Relaxed structures: Fm-3m TaC(100) on F-43m AgI(100)

4 cells of TaC(100) on 2 of AgI(100), with [01-1] along [001]; the film is strained by +3.4% and +3.4% in the plane and −0.8% along its normal. The learned potential PET-MAD placed the film on the substrate, for up to three pairs of terminations. DFT then relaxed up to 6 Å on each side of the interface, with the rest of the substrate held and the rest of the film rigid, and the same atoms of each slab alone.

The interface (12 Ag, 24 C, 12 I and 24 Ta atoms), relaxed in r2SCAN+rVV10:
72
Lattice="4.6049 4.6049 0 -4.6049 4.6049 0 0 0 44.8" pbc="T T F"
I -0.005 2.928 7.258
I -0.011 6.915 7.427
Ag -0.034 0.338 7.931
Ag 2.155 2.163 8.912
Ag 2.426 6.778 8.909
I -2.315 4.547 10.636
I 2.312 4.552 10.634
Ag 0 0 12.281
Ag 0 4.605 12.281
I 0 2.302 13.909
I 0 6.907 13.909
Ag -2.302 2.302 15.537
Ag 2.302 2.302 15.537
I -2.302 4.605 17.165
I 2.302 4.605 17.165
Ag 0 0 18.793
Ag 0 4.605 18.793
I 0.272 2.313 20.402
I 0.259 6.896 20.402
Ag -1.824 2.53 22.176
Ag -1.81 6.677 22.214
I 2.121 4.608 23.366
I -3.196 4.597 23.493
Ag -0.519 4.607 24.224
C 1.885 2.323 26.444
C 1.885 6.885 26.442
Ta -2.807 4.589 26.536
C -0.398 4.604 26.454
C 4.164 4.605 26.452
Ta -0.405 2.32 26.604
Ta 1.969 4.621 26.582
Ta -0.433 6.888 26.604
C -0.42 2.313 28.644
C -0.424 6.895 28.644
Ta 1.878 2.192 28.687
C -2.727 4.603 28.658
Ta -0.54 4.603 28.676
C 1.895 4.607 28.652
Ta 4.281 4.603 28.701
Ta 1.877 7.014 28.687
Ta -0.416 2.312 30.838
Ta -2.75 4.598 30.848
Ta 1.903 4.609 30.843
Ta -0.428 6.894 30.838
C 1.879 2.318 30.879
C -0.407 4.603 30.872
C 4.167 4.603 30.885
C 1.879 6.89 30.88
C -0.422 2.301 33.076
Ta 1.881 2.301 33.076
C -2.724 4.604 33.076
Ta -0.422 4.604 33.076
C 1.881 4.604 33.076
Ta 4.183 4.604 33.076
C -0.422 6.906 33.076
Ta 1.881 6.906 33.076
Ta -0.421 2.3 35.234
Ta -2.724 4.603 35.234
Ta 1.881 4.603 35.234
Ta -0.421 6.905 35.234
C 1.88 2.3 35.301
C -0.423 4.603 35.301
C 4.182 4.603 35.301
C 1.88 6.905 35.301
Ta 1.883 2.303 37.341
Ta -0.419 4.605 37.341
Ta 4.186 4.605 37.341
Ta 1.883 6.908 37.341
C -0.42 2.3 37.545
C -2.722 4.603 37.545
C 1.883 4.603 37.545
C -0.42 6.905 37.545

The strained slab of Fm-3m TaC(100) alone (24 C and 24 Ta atoms), relaxed in r2SCAN+rVV10:
48
Lattice="4.6049 4.6049 0 -4.6049 4.6049 0 0 0 25.6" pbc="T T F"
C 1.603 2.306 7.238
C -0.699 4.609 7.238
C 3.905 4.609 7.238
C 1.603 6.911 7.238
Ta -0.699 2.307 7.416
Ta -3.002 4.609 7.416
Ta 1.603 4.609 7.416
Ta -0.699 6.912 7.416
C -0.7 2.306 9.467
Ta 1.603 2.307 9.515
C -3.002 4.609 9.467
Ta -0.699 4.609 9.515
C 1.603 4.609 9.467
Ta 3.905 4.609 9.515
C -0.699 6.911 9.467
Ta 1.603 6.911 9.515
Ta -0.699 2.307 11.668
C 1.603 2.307 11.707
Ta -3.002 4.609 11.668
C -0.699 4.609 11.707
Ta 1.603 4.609 11.668
C 3.906 4.609 11.707
Ta -0.699 6.912 11.668
C 1.603 6.912 11.707
C -0.699 2.307 13.9
Ta 1.603 2.307 13.9
C -3.002 4.609 13.9
Ta -0.699 4.609 13.9
C 1.603 4.609 13.9
Ta 3.905 4.609 13.9
C -0.699 6.911 13.9
Ta 1.603 6.911 13.9
Ta -0.699 2.306 16.059
C 1.602 2.305 16.125
Ta -3.001 4.608 16.059
C -0.7 4.608 16.125
Ta 1.604 4.608 16.059
C 3.905 4.608 16.125
Ta -0.699 6.91 16.059
C 1.602 6.91 16.125
Ta 1.606 2.308 18.165
Ta -0.697 4.611 18.165
Ta 3.908 4.611 18.165
Ta 1.606 6.913 18.165
C -0.697 2.305 18.369
C -3 4.608 18.369
C 1.605 4.608 18.369
C -0.697 6.91 18.369

The interface (12 Ag, 24 C, 12 I and 24 Ta atoms), relaxed in r2SCAN+rVV10:
72
Lattice="4.6049 4.6049 0 -4.6049 4.6049 0 0 0 46.08" pbc="T T F"
I -0.002 6.922 7.001
Ag -1.488 6.909 9.25
Ag 1.487 6.923 9.251
I -2.303 4.618 10.667
I 2.299 4.615 10.651
Ag -0.009 0.016 12.333
Ag 0.007 4.588 12.335
I 0 2.302 13.958
I 0 6.907 13.958
Ag -2.302 2.302 15.586
Ag 2.302 2.302 15.586
I -2.302 4.605 17.214
I 2.302 4.605 17.214
Ag 0 0 18.842
Ag 0 4.605 18.842
I 0 2.302 20.47
I 0 6.907 20.47
Ag -2.316 6.867 22.105
Ag 2.325 6.869 22.104
I -2.328 4.57 23.721
I 2.268 4.572 23.72
I -0.019 2.264 25.288
Ag -0.058 5.248 25.633
Ag -0.063 8.489 25.634
C -0.021 4.592 27.942
C -0.021 9.137 27.941
C -2.295 6.864 27.999
C 2.25 6.864 27.997
Ta -0.024 2.258 28.055
Ta -2.324 4.564 28.119
Ta 2.279 4.56 28.119
Ta -0.019 6.865 28.116
Ta -0.022 0.058 30.214
Ta -2.207 2.259 30.221
C -0.023 2.258 30.199
Ta 2.161 2.259 30.221
Ta -0.022 4.458 30.213
C -2.325 4.561 30.169
C 2.28 4.561 30.169
C -0.021 6.864 30.186
Ta -0.022 2.26 32.381
Ta -2.325 4.561 32.362
C -0.022 4.576 32.399
Ta 2.278 4.556 32.362
C -2.304 6.865 32.41
Ta -0.02 6.867 32.394
C 2.259 6.865 32.41
C -0.022 9.146 32.399
C -0.022 2.258 34.607
C -2.325 4.561 34.607
Ta -0.022 4.561 34.607
C 2.28 4.561 34.607
Ta -2.325 6.863 34.607
C -0.022 6.863 34.607
Ta 2.28 6.863 34.607
Ta -0.022 9.166 34.607
Ta -0.021 2.257 36.766
Ta -2.324 4.56 36.766
C -0.023 4.56 36.832
Ta 2.281 4.56 36.766
C -2.325 6.862 36.832
Ta -0.021 6.862 36.766
C 2.28 6.862 36.832
C -0.023 9.165 36.832
Ta -0.019 4.563 38.872
Ta -2.322 6.865 38.872
Ta 2.283 6.865 38.872
Ta -0.019 9.168 38.872
C -0.02 2.257 39.076
C -2.322 4.56 39.076
C 2.283 4.56 39.076
C -0.02 6.862 39.076
